Relaxed crystal structures

Sc2SnS4 (Cmcm), relaxed in r2SCAN:
{"group": "Cmcm", "cell": {"a": 3.758, "b": 12.431, "c": 12.878}, "sites": [["S", "4a", 0, 0, 0], ["S", "4c", 0, 0.4397, 0.25], ["S", "8f", 0, 0.2664, 0.6122], ["Sn", "4c", 0, 0.0922, 0.25], ["Sc", "8f", 0, 0.361, 0.0625]]}

PbSc2S4 (Cmcm), relaxed in r2SCAN:
{"group": "Cmcm", "cell": {"a": 3.787, "b": 12.452, "c": 12.955}, "sites": [["S", "4a", 0, 0, 0], ["S", "4c", 0, 0.4353, 0.25], ["S", "8f", 0, 0.2664, 0.6099], ["Pb", "4c", 0, 0.0991, 0.25], ["Sc", "8f", 0, 0.3626, 0.0645]]}

PbY2S4 (Cmcm), relaxed in r2SCAN:
{"group": "Cmcm", "cell": {"a": 3.962, "b": 13.033, "c": 13.505}, "sites": [["S", "4a", 0, 0, 0], ["S", "4c", 0, 0.4521, 0.25], ["S", "8f", 0, 0.2686, 0.6131], ["Pb", "4c", 0, 0.1056, 0.25], ["Y", "8f", 0, 0.3643, 0.0676]]}

InHf2S4 (Cmcm), relaxed in r2SCAN:
{"group": "Cmcm", "cell": {"a": 3.722, "b": 12.402, "c": 12.93}, "sites": [["S", "4a", 0, 0, 0], ["S", "4c", 0, 0.4226, 0.25], ["S", "8f", 0, 0.2675, 0.6093], ["In", "4c", 0, 0.0993, 0.25], ["Hf", "8f", 0, 0.3671, 0.0629]]}

SrSc2S4 (Cmcm), relaxed in r2SCAN:
{"group": "Cmcm", "cell": {"a": 3.808, "b": 12.4, "c": 12.89}, "sites": [["Sr", "4c", 0, 0.1105, 0.25], ["Sc", "8f", 0, 0.365, 0.0672], ["S", "4a", 0, 0, 0], ["S", "4c", 0, 0.4342, 0.25], ["S", "8f", 0, 0.2678, 0.61]]}

BaSc2Se4 (Cmcm), relaxed in r2SCAN:
{"group": "Cmcm", "cell": {"a": 4.052, "b": 13.132, "c": 13.684}, "sites": [["Se", "4a", 0, 0, 0], ["Se", "4c", 0, 0.4224, 0.25], ["Se", "8f", 0, 0.2658, 0.6067], ["Ba", "4c", 0, 0.1088, 0.25], ["Sc", "8f", 0, 0.3645, 0.0658]]}

BaSc2Se4 (Cmcm), relaxed in PBEsol:
{"group": "Cmcm", "cell": {"a": 4.001, "b": 12.927, "c": 13.502}, "sites": [["Se", "4a", 0, 0, 0], ["Se", "4c", 0, 0.4209, 0.25], ["Se", "8f", 0, 0.2656, 0.6085], ["Ba", "4c", 0, 0.1085, 0.25], ["Sc", "8f", 0, 0.365, 0.0647]]}

BaSc2TeSe2S (Cmcm), relaxed in r2SCAN:
{"group": "Cmcm", "cell": {"a": 4.126, "b": 13.526, "c": 13.414}, "sites": [["Te", "4a", 0, 0, 0], ["S", "4c", 0, 0.4208, 0.25], ["Se", "8f", 0, 0.27, 0.6103], ["Ba", "4c", 0, 0.0933, 0.25], ["Sc", "8f", 0, 0.3537, 0.0753]]}

BaSc2TeSe3 (Cmcm), relaxed in r2SCAN:
{"group": "Cmcm", "cell": {"a": 4.149, "b": 13.552, "c": 13.715}, "sites": [["Te", "4a", 0, 0, 0], ["Se", "4c", 0, 0.4207, 0.25], ["Se", "8f", 0, 0.2685, 0.6086], ["Ba", "4c", 0, 0.1015, 0.25], ["Sc", "8f", 0, 0.3543, 0.07]]}

YInHfS4 (Cmcm), relaxed in r2SCAN:
{"group": "Cmcm", "cell": {"a": 3.775, "b": 14.868, "c": 12.722}, "sites": [["Hf", "4a", 0, 0, 0], ["Y", "4c", 0, 0.5796, 0.25], ["In", "4c", 0, 0.8126, 0.25], ["S", "8f", 0, 0.1375, 0.1129], ["S", "8f", 0, 0.4326, 0.1147]]}

KYHfS4 (Cmcm), relaxed in r2SCAN:
{"group": "Cmcm", "cell": {"a": 3.783, "b": 15.283, "c": 12.83}, "sites": [["Hf", "4a", 0, 0, 0], ["Y", "4c", 0, 0.564, 0.25], ["K", "4c", 0, 0.8005, 0.25], ["S", "8f", 0, 0.1306, 0.1195], ["S", "8f", 0, 0.4299, 0.109]]}

KYHfS4 (Pmma), relaxed in r2SCAN:
{"group": "Pmma", "cell": {"a": 12.809, "b": 3.811, "c": 7.775}, "sites": [["Hf", "2a", 0, 0, 0], ["Y", "2f", 0.25, 0.5, 0.1344], ["K", "2e", 0.25, 0, 0.6179], ["S", "4i", 0.1178, 0, 0.258], ["S", "4j", 0.1101, 0.5, 0.8663]]}

BaSc2Se4 (Pmmn), relaxed in r2SCAN:
{"group": "Pmmn", "origin": 2, "cell": {"a": 15.412, "b": 7.831, "c": 6.792}, "sites": [["Ba", "2a", 0.25, 0.25, 0.0275], ["Ba", "2b", 0.25, 0.75, 0.6499], ["Sc", "4d", 0, 0, 0.5], ["Sc", "4f", 0.5057, 0.25, 0.0009], ["Se", "4f", 0.4059, 0.25, 0.3325], ["Se", "4f", 0.5982, 0.25, 0.6694], ["Se", "8g", 0.6004, 0.5032, 0.1658]]}
